Relaxed structures from a DFT study of the aqueous equilibrium [Pb(H2O)6]²⁺ + C2H6O7P2²⁻ ⇌ [Pb(C2H6O7P2)(H2O)3] + 3 H2O; ligand, in any protonation state: 1-hydroxyethane-1,1-diphosphonate

They can include metastable forms and fragments. Learned potentials proposed many of the starting structures.

A dissolved species (2 C, 10 H, 9 O, 2 P and 1 Pb atoms, singlet), relaxed in B3LYP-D4 in a continuum of water:
24
pbc="F F F"
Pb -1.372 -2.426 1.149
O -0.87 -1.517 -0.982
P -0.792 -0.029 -1.288
O -2.032 0.778 -1.061
O -0.371 0.149 -2.826
C 0.597 0.683 -0.299
C 1.064 2.019 -0.881
O 1.658 -0.292 -0.351
P 0.071 0.9 1.475
O -0.59 -0.382 1.96
O 1.485 1.038 2.245
O -0.665 2.179 1.672
H 1.478 1.863 -1.886
H 0.231 2.732 -0.948
H 1.846 2.458 -0.243
O 1.21 -2.66 0.993
O -3.429 -0.772 0.759
H 0.356 -0.427 -3.119
H 2.484 0.127 -0.057
H 1.946 0.193 2.381
H 1.47 -3.401 0.423
H 1.443 -1.844 0.486
H -4.153 -1.232 0.305
H -3.066 -0.137 0.094

A dissolved species (2 C, 12 H, 10 O, 2 P and 1 Pb atoms, singlet), relaxed in B3LYP-D4 in a continuum of water:
27
pbc="F F F"
Pb 1.422 2.204 0.676
O 0.352 1.269 -1.378
P -1.037 0.673 -1.379
O -2.117 1.399 -0.62
O -1.422 0.536 -2.933
C -0.991 -1.049 -0.673
C -0.839 -2.132 -1.738
O -2.22 -1.272 0.037
P 0.386 -1.164 0.565
O 0.393 0.113 1.399
O -0.06 -2.392 1.503
O 1.689 -1.555 -0.065
H -1.713 -2.121 -2.406
H 0.066 -1.97 -2.338
H -0.772 -3.123 -1.265
O 2.102 1.347 3.172
O 3.33 0.553 -0.016
O -1.037 2.857 1.382
H 3.637 0.766 -0.911
H 1.594 0.541 2.954
H -1.55 2.381 0.676
H -2.582 -0.4 0.282
H -0.956 -2.297 1.871
H 2.821 -0.299 -0.103
H 3.03 1.064 3.189
H -2.342 0.268 -3.1
H -1.184 3.801 1.215

A dissolved species (2 C, 16 H, 12 O, 2 P and 1 Pb atoms, singlet), relaxed in B3LYP-D4 in a continuum of water:
33
pbc="F F F"
Pb -1.464 0.677 1.907
O 0.543 1.075 -3.742
P -0.009 0.136 -2.711
O -0.455 -1.244 -3.139
O -1.286 0.807 -1.988
C 1.269 -0.079 -1.371
C 2.602 -0.518 -1.984
O 1.428 1.163 -0.666
P 0.686 -1.33 -0.138
O -0.671 -0.89 0.39
O 1.716 -1.619 0.913
O 0.475 -2.624 -1.053
H 3.345 -0.689 -1.191
H 2.977 0.27 -2.654
H 2.49 -1.442 -2.567
O 0.939 1.706 1.933
O -1.225 2.631 -0.01
O -3.315 0.384 -0.001
O -2.381 -1.704 2.938
O 0.316 -1.123 3.254
H -1.978 3.244 -0.017
H -2.733 0.315 -0.786
H -2.942 -1.579 3.719
H 0.878 -0.793 3.971
H 1.489 1.131 2.488
H 1.87 1.808 -1.241
H 0.031 -2.351 -1.909
H -3.72 -0.492 0.089
H 0.923 -1.331 2.501
H -1.115 1.586 -1.398
H -1.477 -1.834 3.291
H 1.236 1.531 1.007
H -0.444 3.181 0.163

A dissolved species (2 C, 8 H, 8 O, 2 P and 1 Pb atoms, singlet), relaxed in B3LYP-D4 in a continuum of water:
21
pbc="F F F"
Pb 3.061 -0.624 -1.145
O 0.861 -1.13 -1.775
P -0.363 -1.318 -0.891
O -1.656 -1.303 -1.839
O -0.436 -2.544 -0.035
C -0.517 0.145 0.231
C -1.926 0.234 0.82
O -0.227 1.321 -0.548
P 0.751 -0.012 1.587
O 2.123 -0.208 0.942
O 0.641 1.115 2.556
O 0.329 -1.377 2.322
H -2.187 -0.68 1.37
H -1.987 1.086 1.515
H -2.659 0.384 0.015
O 2.201 1.619 -1.677
H -1.61 -0.664 -2.572
H -0.504 2.108 -0.05
H 0.1 -2.07 1.651
H 1.302 1.605 -1.252
H 2.703 2.315 -1.222

A dissolved species with 12 outer waters (2 C, 36 H, 22 O, 2 P and 1 Pb atoms, singlet), relaxed in B3LYP-D4 in a continuum of water:
63
pbc="F F F"
Pb 0.47 1.976 1.033
O -0.628 0.762 -0.933
P -1.925 -0.019 -0.838
O -3.036 0.703 -0.094
O -2.405 -0.46 -2.282
C -1.666 -1.616 0.085
C -1.652 -2.852 -0.811
O -2.734 -1.754 1.036
P -0.095 -1.511 1.057
O -0.124 -0.201 1.85
O -0.162 -2.726 2.069
O 1.107 -1.707 0.172
H -2.61 -2.943 -1.341
H -0.844 -2.797 -1.55
H -1.504 -3.751 -0.195
O 1.158 2.128 3.579
O 2.585 0.548 0.528
O -2.084 2.399 1.727
H 3.011 0.921 -0.285
H 0.562 1.512 4.056
H -2.524 1.793 1.068
H -3.157 -0.881 1.138
H -0.742 -2.622 2.894
H 2.186 -0.327 0.291
H 2.029 1.659 3.535
H -2.758 0.301 -2.871
H -2.319 3.298 1.451
O -1.519 -2.474 4.286
H -2.478 -2.501 4.144
H -1.313 -1.529 4.501
O -3.351 1.476 -3.702
H -3.657 2.081 -2.977
H -2.646 1.957 -4.162
O -0.711 0.136 4.448
H -0.535 -0.016 3.486
H -1.523 0.698 4.464
O 1.22 1.018 -2.92
H 0.535 0.998 -2.212
H 2.036 1.36 -2.494
O -2.947 1.735 4.249
H -2.691 2.05 3.348
H -2.924 2.526 4.808
O 5.486 0.036 -2.806
H 6.27 -0.067 -2.245
H 5.05 -0.857 -2.808
O 3.467 0.73 3.112
H 4.308 1.208 3.166
H 3.278 0.64 2.146
O 4.181 -2.348 -2.783
H 4.264 -2.844 -3.612
H 3.213 -2.128 -2.706
O 1.573 -1.668 -2.523
H 1.34 -1.73 -1.565
H 1.513 -0.7 -2.721
O -4.162 2.791 -1.466
H -3.768 2.082 -0.902
H -3.655 3.59 -1.256
O 3.64 1.662 -1.702
H 4.362 1.109 -2.107
H 4 2.556 -1.612
O -0.732 -1.956 -4.121
H -1.356 -1.482 -3.54
H 0.094 -1.97 -3.588

A dissolved species with 12 outer waters (2 C, 34 H, 21 O, 2 P and 1 Pb atoms, singlet), relaxed in B3LYP-D4 in a continuum of water:
60
pbc="F F F"
Pb -1.769 -1.747 0.199
O -0.855 -0.754 -1.764
P -0.563 0.734 -1.97
O -1.769 1.63 -1.926
O 0.166 0.918 -3.367
C 0.665 1.252 -0.681
C 1.332 2.573 -1.075
O 1.629 0.188 -0.611
P -0.182 1.419 0.968
O -1.008 0.17 1.23
O 1.014 1.419 2.023
O -0.911 2.726 1.05
H 1.94 2.425 -1.979
H 0.581 3.348 -1.278
H 1.987 2.928 -0.267
O 0.771 -2.137 0.518
O -3.561 0.147 -0.336
H 1.003 0.359 -3.462
H 2.464 0.478 -0.15
H 1.234 0.494 2.379
H 1.059 -2.944 0.02
H 1.137 -1.356 0.032
H -4.23 -0.197 -0.979
H -3.013 0.764 -0.875
O 0.494 -2.708 -3.07
H 0.002 -3.02 -3.844
H -0.079 -2.026 -2.636
O -5.211 -0.624 -2.384
H -5.013 -1.525 -2.683
H -4.706 -0.032 -2.997
O -2.58 0.832 4.084
H -3.293 0.887 4.737
H -2.95 1.227 3.254
O 4.159 -0.792 2.782
H 3.201 -0.942 2.961
H 4.541 -1.677 2.683
O 1.426 -4.269 -1.039
H 1.057 -3.83 -1.845
H 0.847 -5.028 -0.874
O 1.432 -1.002 2.926
H 0.657 -1.107 3.537
H 1.211 -1.541 2.13
O 4 0.731 0.538
H 4.128 0.121 1.311
H 4.733 0.549 -0.069
O -3.73 1.19 -3.807
H -2.992 1.366 -3.173
H -3.297 0.872 -4.613
O -0.789 -1.209 4.483
H -1.253 -2.04 4.301
H -1.448 -0.5 4.282
O -3.509 2.045 1.793
H -3.702 1.359 1.12
H -2.626 2.387 1.518
O 3.377 2.999 2.105
H 2.476 2.629 2.183
H 3.802 2.348 1.511
O 2.319 -0.615 -3.275
H 1.834 -1.47 -3.316
H 2.364 -0.423 -2.315

A dissolved species with 12 outer waters (2 C, 38 H, 23 O, 2 P and 1 Pb atoms, singlet), relaxed in B3LYP-D4 in a continuum of water:
66
pbc="F F F"
Pb 1.487 0.57 0.6
O 0.376 -0.171 -1.543
P -1.113 -0.438 -1.659
O -2.025 0.484 -0.875
O -1.47 -0.408 -3.198
C -1.467 -2.141 -1.003
C -1.529 -3.2 -2.1
O -2.753 -2.11 -0.355
P -0.175 -2.58 0.259
O 0.047 -1.352 1.145
O -0.838 -3.73 1.129
O 1.042 -3.142 -0.416
H -2.361 -2.978 -2.783
H -0.597 -3.219 -2.678
H -1.689 -4.196 -1.66
O 1.7 0.272 3.354
O 3.095 -1.462 0.003
O -0.791 1.83 1.039
H 3.536 -1.088 -0.802
H 0.838 -0.11 3.646
H -1.341 1.311 0.391
H -2.824 -1.272 0.137
H -1.494 -3.446 1.844
H 2.429 -2.142 -0.275
H 1.808 1.1 3.846
H -2.42 -0.105 -3.42
H -0.731 2.715 0.612
O 2.094 1.239 -3.096
H 1.415 0.653 -2.688
H 2.073 2.012 -2.49
O -0.807 3.996 -0.703
H -0.975 4.935 -0.529
H -1.582 3.669 -1.221
O -0.815 -0.89 3.625
H -1.349 -0.06 3.594
H -0.559 -1.065 2.682
O 3.919 -1.276 2.63
H 3.675 -1.439 1.69
H 3.147 -0.791 2.992
O 5.751 0.695 2.204
H 5.756 1.277 2.978
H 5.098 -0.022 2.419
O -4.95 -1.452 -1.985
H -5.264 -2.232 -2.467
H -4.178 -1.769 -1.463
O -2.439 -3.046 3.093
H -3.3 -2.726 2.783
H -1.967 -2.242 3.426
O 4.939 1.905 -0.105
H 5.204 1.495 0.757
H 4.104 2.36 0.078
O -2.962 2.747 -1.961
H -2.657 1.9 -1.539
H -3.748 3.011 -1.458
O 4.299 -0.044 -1.978
H 3.544 0.383 -2.451
H 4.587 0.646 -1.333
O -2.168 1.504 3.37
H -1.675 1.738 2.544
H -1.885 2.156 4.028
O 1.767 3.048 -1.002
H 0.867 3.449 -0.953
H 2.38 3.761 -0.772
O -3.875 0.413 -3.669
H -4.359 -0.204 -3.062
H -3.847 1.272 -3.207
